Relaxed structures: Cm AlGa3N4(010) [wurtzite (11-20)] on I-42d AgGaS2(103)

2 cells of AlGa3N4(010) on 2 of AgGaS2(103), with [001] along [010]; the film is strained by +4.7% and −2.4% in the plane and −0.7% along its normal. The learned potential PET-MAD placed the film on the substrate, for up to three pairs of terminations. DFT then relaxed up to 6 Å on each side of the interface, with the rest of the substrate held and the rest of the film rigid, and the same atoms of each slab alone.

The interface (32 Ag, 24 Al, 104 Ga, 96 N and 64 S atoms), relaxed in r2SCAN+rVV10:
320
Lattice="5.7346 0 0 0 20.0583 0 0 0 56" pbc="T T F"
S 3.804 7.725 7.309
S 0.936 17.754 7.309
S 4.299 3.575 7.762
S 1.432 13.604 7.762
Ag 5.598 9.101 7.961
Ag 2.731 19.13 7.961
Ag 5.199 5.861 8.253
Ag 2.332 15.89 8.253
Ga 5.307 2.175 9.015
Ga 2.439 12.204 9.015
S 4.551 0.061 9.127
S 1.684 10.091 9.127
Ga 2.922 8.092 9.302
Ga 0.055 18.121 9.302
Ag 3.073 4.343 9.845
S 1.432 6.39 9.814
Ag 0.206 14.373 9.845
S 4.299 16.419 9.814
S 1.231 2.534 10.48
S 4.098 12.563 10.48
Ag 2.741 0.529 10.916
Ag 5.609 10.558 10.916
S 4.263 8.451 11.144
S 1.396 18.48 11.144
Ga 0.03 6.783 11.574
Ga 2.898 16.812 11.574
S 4.485 4.914 11.938
S 1.618 14.943 11.938
Ga 5.732 3.056 12.347
Ga 2.865 13.085 12.347
S 4.301 1.329 12.808
S 1.434 11.358 12.808
Ag 2.867 9.28 13.065
Ag 0 19.309 13.065
S 1.216 7.387 13.434
S 4.084 17.416 13.434
Ag 2.867 5.495 13.802
Ag 0 15.524 13.802
S 1.434 3.416 14.059
S 4.301 13.445 14.059
Ga 2.867 1.71 14.539
Ga 0 11.739 14.539
S 4.518 9.846 14.908
S 1.651 19.875 14.908
Ga 0 7.954 15.276
Ga 2.867 17.983 15.276
S 4.301 6.248 15.757
S 1.434 16.277 15.757
Ag 0 4.169 16.014
Ag 2.867 14.198 16.014
S 4.084 2.277 16.382
S 1.216 12.306 16.382
Ag 0 0.384 16.751
Ag 2.867 10.413 16.751
S 1.434 8.335 17.008
S 4.301 18.364 17.008
Ga 2.867 6.628 17.488
Ga 0 16.657 17.488
S 1.651 4.736 17.857
S 4.518 14.765 17.857
Ga 2.867 2.843 18.225
Ga 0 12.873 18.225
S 1.434 1.137 18.705
S 4.301 11.166 18.705
Ag 0 9.088 18.962
Ag 2.867 19.117 18.962
S 4.084 7.195 19.331
S 1.216 17.224 19.331
Ag 0 5.303 19.699
Ag 2.867 15.332 19.699
S 4.301 3.224 19.956
S 1.434 13.253 19.956
Ga 0 1.518 20.436
Ga 2.867 11.547 20.436
S 1.651 9.654 20.805
S 4.518 19.683 20.805
Ga 2.867 7.762 21.174
Ga 0 17.791 21.174
S 1.434 6.056 21.654
S 4.301 16.085 21.654
Ag 2.867 3.977 21.911
Ag 0 14.006 21.911
S 1.216 2.084 22.279
S 4.084 12.114 22.279
Ag 2.867 0.192 22.648
Ag 0 10.221 22.648
S 4.301 8.142 22.905
S 1.434 18.172 22.905
Ga 0 6.436 23.385
Ga 2.867 16.465 23.385
S 4.518 4.544 23.753
S 1.651 14.573 23.753
Ga 0 2.651 24.122
Ga 2.867 12.68 24.122
S 4.301 0.945 24.602
S 1.434 10.974 24.602
Ag 2.867 8.896 24.859
Ag 0 18.925 24.859
S 4.269 16.949 25.149
S 1.191 6.917 25.321
Ag 2.991 5.035 25.745
S 4.447 13.13 25.816
S 1.304 3.053 25.939
Ag 0.322 15.153 25.965
Ga 2.687 1.269 26.196
Ga 0.063 11.387 26.371
S 4.519 9.476 26.622
S 1.563 19.419 26.701
Ga 3.083 17.768 26.874
Ga 5.641 7.604 27.09
S 2.117 15.892 27.617
Ag 5.138 3.685 27.734
S 1.857 11.722 27.697
S 4.101 5.993 27.857
S 3.753 1.612 28.177
Ag 3.733 13.801 28.314
Ag 4.558 19.261 28.536
Ag 3.034 9.552 28.734
S 1.068 8.043 29.037
S 4.828 16.97 29.213
Ga 2.367 6.274 29.413
S 4.649 11.477 29.47
S 1.331 4.183 29.554
Ga 1.251 16.398 29.644
Ga 2.025 1.994 29.661
Ga 1.103 11.981 29.762
S 0.382 0.517 30.015
S 0.694 14.196 30.004
N 2.155 16.573 31.337
N 2.519 6.355 31.379
N 2.069 11.531 31.374
Ga 3.991 17.279 31.409
N 2.572 1.666 31.489
Ga 4.428 2.132 31.549
N 4.285 3.981 31.462
Ga 3.965 12.247 31.465
Al 2.532 4.48 31.578
N 4.105 9.012 31.575
Ga 2.379 9.686 31.572
Al 2.162 14.684 31.644
N 3.958 19.129 31.617
Ga 2.236 19.813 31.572
Ga 4.163 7.202 31.68
N 3.832 14.069 31.658
Ga 1.399 7.095 32.908
N 5.073 16.611 32.908
Ga 1.206 17.197 32.942
Ga 1.424 2.148 33.032
N 1.428 4.078 33.044
Ga 5.259 4.58 32.957
N 5.296 6.514 33.002
N 1.234 9.03 32.955
Al 5.132 9.661 32.978
N 5.056 11.531 32.971
Ga 1.162 12.194 32.998
Ga 5.014 14.672 32.979
N 1.175 19.122 33.031
Al 5.079 19.668 33.001
N 5.32 1.491 33.09
N 1.169 14.121 33.139
N 2.374 6.53 34.521
N 2.244 11.566 34.522
N 2.255 16.567 34.506
Ga 4.138 17.191 34.532
N 2.377 1.539 34.588
Ga 4.248 2.128 34.597
N 4.199 4.07 34.576
Al 2.362 4.632 34.593
Ga 4.245 7.152 34.585
N 4.219 9.094 34.583
Ga 2.297 9.636 34.561
Ga 4.127 12.179 34.561
N 4.062 14.108 34.633
Al 2.229 14.67 34.607
N 4.186 19.135 34.614
Ga 2.285 19.656 34.58
Ga 1.346 2.135 36.132
N 1.375 4.093 36.134
Ga 5.195 4.625 36.14
N 5.215 6.562 36.138
Ga 1.356 7.135 36.109
N 1.274 9.073 36.119
Al 5.163 9.658 36.131
N 5.163 11.541 36.115
Ga 1.299 12.171 36.128
Ga 5.142 14.668 36.131
N 5.159 16.604 36.102
Ga 1.309 17.164 36.117
N 1.264 19.105 36.145
Al 5.164 19.675 36.14
N 5.219 1.512 36.157
N 1.314 14.117 36.174
N 2.318 1.553 37.697
Ga 4.198 2.123 37.697
N 4.139 4.067 37.697
Al 2.299 4.638 37.697
N 2.322 6.532 37.697
Ga 4.196 7.153 37.697
N 4.223 9.104 37.697
Ga 2.302 9.64 37.697
N 2.318 11.582 37.697
Ga 4.198 12.152 37.697
N 4.139 14.097 37.697
Al 2.299 14.667 37.697
N 2.322 16.561 37.697
Ga 4.196 17.182 37.697
N 4.223 19.133 37.697
Ga 2.302 19.669 37.697
N 5.19 1.517 39.266
Ga 1.329 2.138 39.266
N 1.356 4.09 39.266
Ga 5.17 4.625 39.266
N 5.185 6.567 39.266
Ga 1.331 7.138 39.266
N 1.272 9.082 39.266
Al 5.166 9.653 39.266
N 5.19 11.546 39.266
Ga 1.329 12.168 39.266
N 1.356 14.119 39.266
Ga 5.17 14.655 39.266
N 5.185 16.597 39.266
Ga 1.331 17.167 39.266
N 1.272 19.111 39.266
Al 5.166 19.682 39.266
N 2.318 1.553 40.835
Ga 4.198 2.123 40.836
N 4.139 4.067 40.835
Al 2.299 4.638 40.835
N 2.322 6.532 40.835
Ga 4.196 7.153 40.835
N 4.223 9.104 40.835
Ga 2.302 9.64 40.835
N 2.318 11.582 40.835
Ga 4.198 12.152 40.836
N 4.139 14.097 40.835
Al 2.299 14.667 40.835
N 2.322 16.561 40.835
Ga 4.196 17.182 40.835
N 4.223 19.133 40.835
Ga 2.302 19.669 40.835
N 5.19 1.517 42.405
Ga 1.329 2.138 42.404
N 1.356 4.09 42.404
Ga 5.17 4.625 42.404
N 5.185 6.567 42.404
Ga 1.331 7.138 42.405
N 1.272 9.082 42.404
Al 5.166 9.653 42.404
N 5.19 11.546 42.405
Ga 1.329 12.168 42.404
N 1.356 14.119 42.404
Ga 5.17 14.655 42.404
N 5.185 16.597 42.404
Ga 1.331 17.167 42.405
N 1.272 19.111 42.404
Al 5.166 19.682 42.404
N 2.318 1.553 43.974
Ga 4.198 2.123 43.974
N 4.139 4.067 43.974
Al 2.299 4.638 43.973
N 2.322 6.532 43.974
Ga 4.196 7.153 43.974
N 4.223 9.104 43.974
Ga 2.302 9.64 43.973
N 2.318 11.582 43.974
Ga 4.198 12.152 43.974
N 4.139 14.097 43.974
Al 2.299 14.667 43.973
N 2.322 16.561 43.974
Ga 4.196 17.182 43.974
N 4.223 19.133 43.974
Ga 2.302 19.669 43.973
N 5.177 1.517 45.548
Ga 1.319 2.138 45.519
N 1.358 4.093 45.533
Ga 5.174 4.632 45.514
Ga 1.324 7.143 45.518
N 1.284 9.086 45.54
Al 5.172 9.652 45.515
N 5.177 11.546 45.548
Ga 1.319 12.167 45.519
N 1.358 14.122 45.533
Ga 5.174 14.661 45.514
Ga 1.324 17.172 45.518
N 1.284 19.115 45.54
Al 5.172 19.682 45.515
N 5.172 6.572 45.553
N 5.172 16.602 45.553
N 2.317 1.547 47.122
N 4.134 4.063 47.115
Al 2.31 4.627 47.133
N 2.315 6.515 47.125
N 4.216 9.092 47.102
N 2.317 11.576 47.122
N 4.134 14.092 47.115
Al 2.31 14.656 47.133
N 2.315 16.544 47.125
N 4.216 19.121 47.102
Ga 4.178 2.122 47.168
Ga 4.17 7.149 47.167
Ga 2.322 9.645 47.152
Ga 4.178 12.151 47.168
Ga 4.17 17.178 47.167
Ga 2.322 19.674 47.152
Ga 5.35 4.745 48.436
Ga 1.132 7.24 48.447
Al 5.359 9.748 48.419
Ga 5.35 14.774 48.436
Ga 1.132 17.269 48.447
Al 5.359 19.777 48.419
Ga 1.113 2.228 48.451
Ga 1.113 12.257 48.451
N 1.321 4.04 48.596
N 1.276 9.049 48.636
N 1.321 14.069 48.596
N 1.276 19.078 48.636
N 5.175 1.472 48.667
N 5.157 6.549 48.702
N 5.175 11.502 48.667
N 5.157 16.578 48.702

The strained slab of Cm AlGa3N4(010) [wurtzite (11-20)] alone (24 Al, 72 Ga and 96 N atoms), relaxed in r2SCAN+rVV10:
192
Lattice="5.7346 0 0 0 20.0583 0 0 0 30.72" pbc="T T F"
N 2.286 1.541 6.71
N 2.31 6.486 6.749
N 2.286 11.57 6.71
N 2.31 16.515 6.749
N 4.138 4.033 6.782
N 4.17 9.06 6.821
N 4.138 14.063 6.782
N 4.17 19.089 6.821
Ga 4.002 2.221 6.954
Al 2.485 4.728 6.986
Ga 3.984 7.244 6.952
Ga 2.462 9.763 6.961
Ga 4.002 12.25 6.954
Al 2.485 14.757 6.986
Ga 3.985 17.273 6.952
Ga 2.462 19.792 6.961
Ga 1.3 2.134 8.245
Ga 1.31 7.135 8.242
Ga 1.3 12.163 8.245
Ga 1.31 17.164 8.242
N 5.183 1.502 8.29
N 1.342 4.078 8.316
Ga 5.184 4.63 8.262
N 5.184 6.558 8.289
N 1.258 9.074 8.296
Al 5.168 9.642 8.275
N 5.183 11.531 8.29
N 1.342 14.107 8.316
Ga 5.184 14.659 8.262
N 5.184 16.587 8.29
N 1.258 19.103 8.296
Al 5.168 19.671 8.275
N 2.303 1.557 9.862
Ga 4.189 2.128 9.89
N 4.146 4.07 9.879
Al 2.3 4.638 9.899
N 2.311 6.532 9.867
Ga 4.185 7.155 9.887
N 4.219 9.107 9.886
Ga 2.302 9.649 9.891
N 2.303 11.587 9.862
Ga 4.189 12.157 9.89
N 4.146 14.099 9.879
Al 2.3 14.667 9.899
N 2.311 16.561 9.867
Ga 4.185 17.184 9.887
N 4.219 19.136 9.886
Ga 2.302 19.678 9.891
N 5.19 1.512 11.439
Ga 1.323 2.139 11.433
N 1.342 4.09 11.447
Ga 5.165 4.634 11.438
N 5.186 6.568 11.439
Ga 1.33 7.137 11.431
N 1.27 9.08 11.44
Al 5.165 9.65 11.44
N 5.19 11.542 11.439
Ga 1.323 12.169 11.433
N 1.342 14.119 11.447
Ga 5.165 14.663 11.438
N 5.186 16.598 11.439
Ga 1.33 17.166 11.431
N 1.27 19.109 11.44
Al 5.165 19.68 11.44
N 2.314 1.554 13.004
Ga 4.194 2.125 13.004
N 4.136 4.069 13.004
Al 2.295 4.64 13.004
N 2.319 6.534 13.004
Ga 4.192 7.154 13.004
N 4.22 9.106 13.004
Ga 2.299 9.642 13.004
N 2.314 11.584 13.004
Ga 4.194 12.154 13.004
N 4.136 14.098 13.004
Al 2.295 14.669 13.004
N 2.319 16.563 13.004
Ga 4.192 17.184 13.004
N 4.22 19.135 13.004
Ga 2.299 19.671 13.004
N 5.186 1.519 14.573
Ga 1.325 2.14 14.573
N 1.353 4.091 14.573
Ga 5.166 4.627 14.573
N 5.181 6.569 14.573
Ga 1.327 7.139 14.573
N 1.268 9.084 14.573
Al 5.162 9.654 14.573
N 5.186 11.548 14.573
Ga 1.325 12.169 14.573
N 1.353 14.12 14.573
Ga 5.166 14.656 14.573
N 5.181 16.598 14.573
Ga 1.327 17.168 14.573
N 1.268 19.113 14.573
Al 5.162 19.684 14.573
N 2.314 1.554 16.142
Ga 4.194 2.125 16.143
N 4.136 4.069 16.143
Al 2.295 4.64 16.142
N 2.319 6.534 16.143
Ga 4.192 7.154 16.143
N 4.22 9.106 16.142
Ga 2.299 9.642 16.142
N 2.314 11.584 16.142
Ga 4.194 12.154 16.143
N 4.136 14.098 16.143
Al 2.295 14.669 16.142
N 2.319 16.563 16.143
Ga 4.192 17.184 16.143
N 4.22 19.135 16.142
Ga 2.299 19.671 16.142
N 5.186 1.519 17.712
Ga 1.325 2.14 17.712
N 1.353 4.091 17.712
Ga 5.166 4.627 17.711
N 5.181 6.569 17.712
Ga 1.327 7.139 17.712
N 1.268 9.084 17.712
Al 5.162 9.654 17.712
N 5.186 11.548 17.712
Ga 1.325 12.169 17.712
N 1.353 14.12 17.712
Ga 5.166 14.656 17.711
N 5.181 16.598 17.712
Ga 1.327 17.168 17.712
N 1.268 19.113 17.712
Al 5.162 19.684 17.712
N 2.314 1.554 19.281
Ga 4.194 2.125 19.281
N 4.136 4.069 19.281
Al 2.295 4.64 19.281
N 2.319 6.534 19.281
Ga 4.192 7.154 19.281
N 4.22 9.106 19.281
Ga 2.299 9.642 19.281
N 2.314 11.584 19.281
Ga 4.194 12.154 19.281
N 4.136 14.098 19.281
Al 2.295 14.669 19.281
N 2.319 16.563 19.281
Ga 4.192 17.184 19.281
N 4.22 19.135 19.281
Ga 2.299 19.671 19.281
Ga 1.315 2.14 20.826
N 1.355 4.095 20.84
Ga 5.17 4.634 20.821
Ga 1.321 7.144 20.825
N 1.28 9.088 20.847
Al 5.169 9.654 20.822
Ga 1.315 12.169 20.826
N 1.355 14.124 20.84
Ga 5.17 14.663 20.821
Ga 1.321 17.173 20.825
N 1.28 19.117 20.847
Al 5.169 19.683 20.822
N 5.174 1.519 20.855
N 5.168 6.574 20.86
N 5.174 11.548 20.855
N 5.168 16.603 20.86
N 2.313 1.549 22.43
N 4.13 4.065 22.423
Al 2.306 4.628 22.441
N 2.312 6.517 22.432
N 4.212 9.094 22.409
N 2.313 11.578 22.43
N 4.13 14.094 22.423
Al 2.306 14.657 22.441
N 2.312 16.546 22.432
N 4.212 19.123 22.409
Ga 4.174 2.124 22.475
Ga 4.166 7.151 22.474
Ga 2.318 9.646 22.459
Ga 4.174 12.153 22.475
Ga 4.166 17.18 22.474
Ga 2.318 19.675 22.459
Ga 5.346 4.747 23.744
Al 5.355 9.749 23.727
Ga 5.346 14.776 23.744
Al 5.355 19.778 23.727
Ga 1.11 2.23 23.758
Ga 1.128 7.242 23.754
Ga 1.11 12.259 23.758
Ga 1.128 17.271 23.754
N 1.318 4.042 23.903
N 1.272 9.05 23.944
N 1.318 14.071 23.903
N 1.272 19.079 23.944
N 5.171 1.474 23.974
N 5.153 6.551 24.009
N 5.171 11.503 23.974
N 5.153 16.58 24.009

The interface (32 Ag, 24 Al, 104 Ga, 96 N and 64 S atoms), relaxed in r2SCAN+rVV10:
320
Lattice="5.7346 0 0 0 20.0583 0 0 0 56" pbc="T T F"
S 1.3 8.575 6.917
S 4.167 18.604 6.917
S 1.661 5.073 7.96
S 4.528 15.102 7.96
Ga 2.36 7.239 8.147
Ga 5.227 17.268 8.147
S 1.489 1.527 9.033
Ag 0.331 9.498 8.959
S 4.356 11.556 9.033
Ag 3.199 19.527 8.959
Ga 2.561 3.453 9.159
Ga 5.428 13.482 9.159
S 4.045 7.66 9.595
S 1.177 17.689 9.595
Ag 0.069 5.848 9.824
Ag 2.936 15.877 9.824
S 4.456 3.687 10.29
S 1.589 13.716 10.29
Ga 0.022 1.808 10.733
Ga 2.889 11.838 10.733
S 1.602 10.019 11.118
S 4.469 20.048 11.118
Ga 2.886 8.153 11.48
Ga 0.019 18.182 11.48
S 1.425 6.441 11.935
S 4.293 16.47 11.935
Ag 2.858 4.349 12.175
Ag 5.726 14.379 12.175
S 1.218 2.457 12.593
S 4.085 12.486 12.593
Ag 2.867 0.576 12.958
Ag 0 10.605 12.958
S 4.301 8.527 13.215
S 1.434 18.556 13.215
Ga 0 6.82 13.695
Ga 2.867 16.849 13.695
S 4.518 4.928 14.064
S 1.651 14.957 14.064
Ga 0 3.035 14.433
Ga 2.867 13.065 14.433
S 4.301 1.329 14.913
S 1.434 11.358 14.913
Ag 2.867 9.28 15.17
Ag 0 19.309 15.17
S 1.216 7.387 15.538
S 4.084 17.416 15.538
Ag 2.867 5.495 15.907
Ag 0 15.524 15.907
S 1.434 3.416 16.164
S 4.301 13.445 16.164
Ga 2.867 1.71 16.644
Ga 0 11.739 16.644
S 4.518 9.846 17.013
S 1.651 19.875 17.013
Ga 0 7.954 17.381
Ga 2.867 17.983 17.381
S 4.301 6.248 17.861
S 1.434 16.277 17.861
Ag 0 4.169 18.118
Ag 2.867 14.198 18.118
S 4.084 2.277 18.487
S 1.216 12.306 18.487
Ag 0 0.384 18.855
Ag 2.867 10.413 18.855
S 1.434 8.335 19.112
S 4.301 18.364 19.112
Ga 2.867 6.628 19.593
Ga 0 16.657 19.593
S 1.651 4.736 19.961
S 4.518 14.765 19.961
Ga 2.867 2.843 20.33
Ga 0 12.873 20.33
S 1.434 1.137 20.81
S 4.301 11.166 20.81
Ag 0 9.088 21.067
Ag 2.867 19.117 21.067
S 4.084 7.195 21.435
S 1.216 17.224 21.435
Ag 0 5.303 21.804
Ag 2.867 15.332 21.804
S 4.301 3.224 22.061
S 1.434 13.253 22.061
Ga 0 1.518 22.541
Ga 2.867 11.547 22.541
S 1.651 9.654 22.91
S 4.518 19.683 22.91
Ga 2.867 7.762 23.278
Ga 0 17.791 23.278
S 1.434 6.056 23.758
S 4.301 16.085 23.758
Ag 2.867 3.977 24.015
Ag 0 14.006 24.015
S 1.216 2.084 24.384
S 4.084 12.114 24.384
Ag 2.867 0.192 24.753
Ag 0 10.221 24.753
S 4.301 8.142 25.009
S 1.434 18.172 25.009
Ga 0.005 6.407 25.515
Ga 2.953 16.564 25.607
S 1.682 14.697 25.858
S 4.444 4.571 25.989
Ga 5.712 2.685 26.211
Ga 2.989 12.871 26.232
Ag 2.207 8.986 26.358
S 1.407 11.325 26.517
S 4.438 0.808 26.64
Ag 0.067 18.681 27.168
S 1.315 6.916 27.329
Ag 5.528 15.402 27.396
S 1.669 3.195 27.68
S 4.405 9.55 27.662
S 3.787 17.179 27.674
S 4.312 13.17 28.1
Ga 5.698 11.297 28.235
Ga 3.038 1.502 28.272
Ag 3.375 5.505 28.278
Ga 0.014 8.088 28.827
S 1.671 19.59 29.209
Ag 2.422 13.024 29.726
S 1.076 15.324 29.692
Ga 2.027 17.351 29.734
S 4.433 2.37 29.793
S 1.039 9.953 29.834
Ag 3.66 10.37 29.799
Ag 1.118 3.166 30.074
S 4.734 6.596 30.074
Ag 5.253 20.003 30.205
Ga 2.041 0.402 31.839
Ga 3.748 7.858 31.829
Ga 2.041 15.35 31.834
N 2.085 17.32 31.752
N 1.927 2.253 31.883
Al 3.669 2.922 31.907
N 1.927 7.346 31.937
N 3.745 9.776 31.9
N 2.009 12.286 31.873
N 3.806 14.713 31.878
N 3.838 19.792 31.858
N 3.651 4.696 32.008
Ga 2.016 5.524 32.041
Ga 1.94 10.38 31.982
Al 3.693 12.945 32.136
Ga 3.802 17.978 32.115
Ga 4.827 15.347 33.337
Al 1.031 17.889 33.317
N 0.979 19.763 33.31
Ga 4.856 0.394 33.377
N 4.752 2.3 33.378
Ga 0.908 2.878 33.381
N 0.863 4.792 33.406
Ga 4.743 5.393 33.371
N 4.838 7.326 33.399
Al 0.932 7.876 33.389
N 0.892 9.771 33.447
Ga 4.781 10.352 33.379
N 4.816 12.315 33.445
Ga 0.955 12.892 33.368
N 0.966 14.832 33.355
N 4.96 17.294 33.396
Ga 1.961 0.355 34.935
Ga 1.972 15.39 34.938
N 1.963 17.354 34.907
N 3.847 19.823 34.938
N 1.973 2.284 34.95
Al 3.813 2.886 34.954
N 3.783 4.763 34.999
Ga 1.918 5.391 34.974
N 1.893 7.337 34.987
Ga 3.805 7.875 34.953
N 3.796 9.82 34.981
Ga 1.926 10.38 34.985
N 1.998 12.336 34.956
Al 3.845 12.883 35.008
N 3.84 14.78 34.961
Ga 3.874 17.899 34.994
Ga 4.82 0.372 36.52
N 4.782 2.309 36.515
Ga 0.962 2.863 36.521
N 0.933 4.79 36.534
Ga 4.794 5.377 36.522
N 4.853 7.316 36.525
Al 0.956 7.88 36.532
N 0.935 9.776 36.54
Ga 4.808 10.387 36.527
N 4.803 12.348 36.544
Ga 0.976 12.89 36.525
N 0.966 14.833 36.507
Ga 4.819 15.381 36.523
N 4.888 17.327 36.525
Al 0.994 17.9 36.501
N 0.961 19.787 36.493
Ga 1.941 0.35 38.087
N 2 2.294 38.087
Al 3.84 2.865 38.087
N 3.817 4.759 38.087
Ga 1.943 5.38 38.087
N 1.916 7.331 38.087
Ga 3.837 7.867 38.087
N 3.821 9.809 38.087
Ga 1.941 10.379 38.087
N 2 12.323 38.087
Al 3.84 12.894 38.087
N 3.817 14.788 38.087
Ga 1.943 15.409 38.087
N 1.916 17.36 38.087
Ga 3.837 17.896 38.087
N 3.821 19.838 38.087
Ga 4.81 0.365 39.657
N 4.783 2.317 39.657
Ga 0.97 2.852 39.656
N 0.954 4.794 39.656
Ga 4.809 5.364 39.657
N 4.867 7.309 39.657
Al 0.973 7.88 39.656
N 0.95 9.773 39.657
Ga 4.81 10.394 39.657
N 4.783 12.346 39.657
Ga 0.97 12.882 39.656
N 0.954 14.823 39.656
Ga 4.809 15.394 39.657
N 4.867 17.338 39.657
Al 0.973 17.909 39.656
N 0.95 19.802 39.657
Ga 1.941 0.35 41.226
N 2 2.294 41.226
Al 3.84 2.865 41.226
N 3.817 4.759 41.226
Ga 1.943 5.38 41.226
N 1.916 7.331 41.226
Ga 3.837 7.867 41.225
N 3.821 9.809 41.226
Ga 1.941 10.379 41.226
N 2 12.323 41.226
Al 3.84 12.894 41.226
N 3.817 14.788 41.226
Ga 1.943 15.409 41.226
N 1.916 17.36 41.226
Ga 3.837 17.896 41.225
N 3.821 19.838 41.226
Ga 4.81 0.365 42.795
N 4.783 2.317 42.795
Ga 0.97 2.852 42.795
N 0.954 4.794 42.795
Ga 4.809 5.364 42.795
N 4.867 7.309 42.795
Al 0.973 7.88 42.795
N 0.95 9.773 42.795
Ga 4.81 10.394 42.795
N 4.783 12.346 42.795
Ga 0.97 12.882 42.795
N 0.954 14.823 42.795
Ga 4.809 15.394 42.795
N 4.867 17.338 42.795
Al 0.973 17.909 42.795
N 0.95 19.802 42.795
Ga 1.941 0.35 44.364
N 2 2.294 44.364
Al 3.84 2.865 44.364
N 3.817 4.759 44.364
Ga 1.943 5.38 44.364
N 1.916 7.331 44.364
Ga 3.837 7.867 44.364
N 3.821 9.809 44.364
Ga 1.941 10.379 44.364
N 2 12.323 44.364
Al 3.84 12.894 44.364
N 3.817 14.788 44.364
Ga 1.943 15.409 44.364
N 1.916 17.36 44.364
Ga 3.837 17.896 44.364
N 3.821 19.838 44.364
Ga 4.82 0.365 45.909
N 4.781 2.32 45.923
Ga 0.965 2.859 45.904
N 0.967 4.799 45.944
Ga 4.815 5.37 45.908
N 4.855 7.313 45.93
Al 0.967 7.879 45.906
N 0.962 9.773 45.938
Ga 4.82 10.394 45.909
N 4.781 12.349 45.923
Ga 0.965 12.888 45.904
N 0.967 14.828 45.944
Ga 4.815 15.399 45.908
N 4.855 17.342 45.93
Al 0.967 17.908 45.906
N 0.962 19.802 45.938
N 2.006 2.29 47.506
Al 3.829 2.853 47.524
N 3.824 4.742 47.515
N 1.923 7.319 47.492
Ga 3.817 7.872 47.543
N 3.822 9.803 47.513
N 2.006 12.319 47.506
Al 3.829 12.883 47.524
N 3.824 14.771 47.515
N 1.923 17.348 47.492
Ga 3.817 17.901 47.543
N 3.822 19.832 47.513
Ga 1.961 0.349 47.558
Ga 1.969 5.376 47.557
Ga 1.961 10.378 47.558
Ga 1.969 15.405 47.557
Ga 5.026 0.455 48.841
Ga 0.789 2.972 48.827
Ga 5.008 5.467 48.838
Al 0.78 7.974 48.81
Ga 5.026 10.484 48.841
Ga 0.789 13.001 48.827
Ga 5.008 15.496 48.838
Al 0.78 18.003 48.81
N 4.818 2.267 48.987
N 4.863 7.276 49.027
N 4.818 12.296 48.987
N 4.863 17.305 49.027
N 0.982 4.776 49.092
N 0.964 9.728 49.057
N 0.982 14.805 49.092
N 0.964 19.758 49.057
